Relaxed crystal structures

Tl4ZrO4 (C2/m), relaxed in r2SCAN+rVV10:
{"group": "C2/m", "cell": {"a": 12.945, "b": 3.328, "c": 9.586, "beta": 123.12}, "sites": [["Zr", "2a", 0, 0, 0], ["O", "4i", 0.0783, 0.5, 0.9477], ["O", "4i", 0.1514, 0, 0.2472], ["Tl", "4i", 0.2875, 0.5, 0.2137], ["Tl", "4i", 0.0846, 0.5, 0.3738]]}

Tl4ZrO4 (P42/m), relaxed in r2SCAN+rVV10:
{"group": "P4_2/m", "cell": {"a": 10.429, "c": 3.32}, "sites": [["Zr", "2c", 0, 0.5, 0], ["O", "4j", 0.111, 0.5676, 0.5], ["O", "4j", 0.8934, 0.6698, 0], ["Tl", "4j", 0.032, 0.7901, 0.5], ["Tl", "4j", 0.7208, 0.6162, 0.5]]}

Tl3SF (Pnma), relaxed in r2SCAN+rVV10:
{"group": "Pbnm", "cell": {"a": 6.568, "b": 7.501, "c": 10.607}, "sites": [["F", "4b", 0.5, 0, 0], ["S", "4c", 0.8212, 0.1256, 0.25], ["Tl", "4c", 0.0912, 0.4467, 0.25], ["Tl", "8d", 0.6591, 0.3431, 0.0517]]}

Tl4ZrO4 (Pnnm), no spin, relaxed in r2SCAN+rVV10:
{"group": "Pnnm", "cell": {"a": 6.813, "b": 16.215, "c": 3.317}, "sites": [["Zr", "2a", 0, 0, 0], ["O", "4g", 0.1875, 0.9721, 0.5], ["O", "4g", 0.1023, 0.1215, 0], ["Tl", "4g", 0.3818, 0.1057, 0.5], ["Tl", "4g", 0.8808, 0.1848, 0.5]]}

Tl4ZrO4 (I-4), relaxed in r2SCAN+rVV10:
{"group": "I-4", "cell": {"a": 8.638, "c": 5.215}, "sites": [["Zr", "2a", 0, 0, 0], ["O", "8g", 0.1649, 0.0876, 0.2194], ["Tl", "8g", 0.3134, 0.9174, 0.5175]]}

Tl2HgS2 (Ibam), no spin, relaxed in r2SCAN+rVV10:
{"group": "Ibam", "cell": {"a": 6.824, "b": 12.649, "c": 6.525}, "sites": [["Hg", "4a", 0, 0, 0.25], ["S", "8j", 0.2063, 0.1149, 0], ["Tl", "8j", 0.1499, 0.353, 0]]}
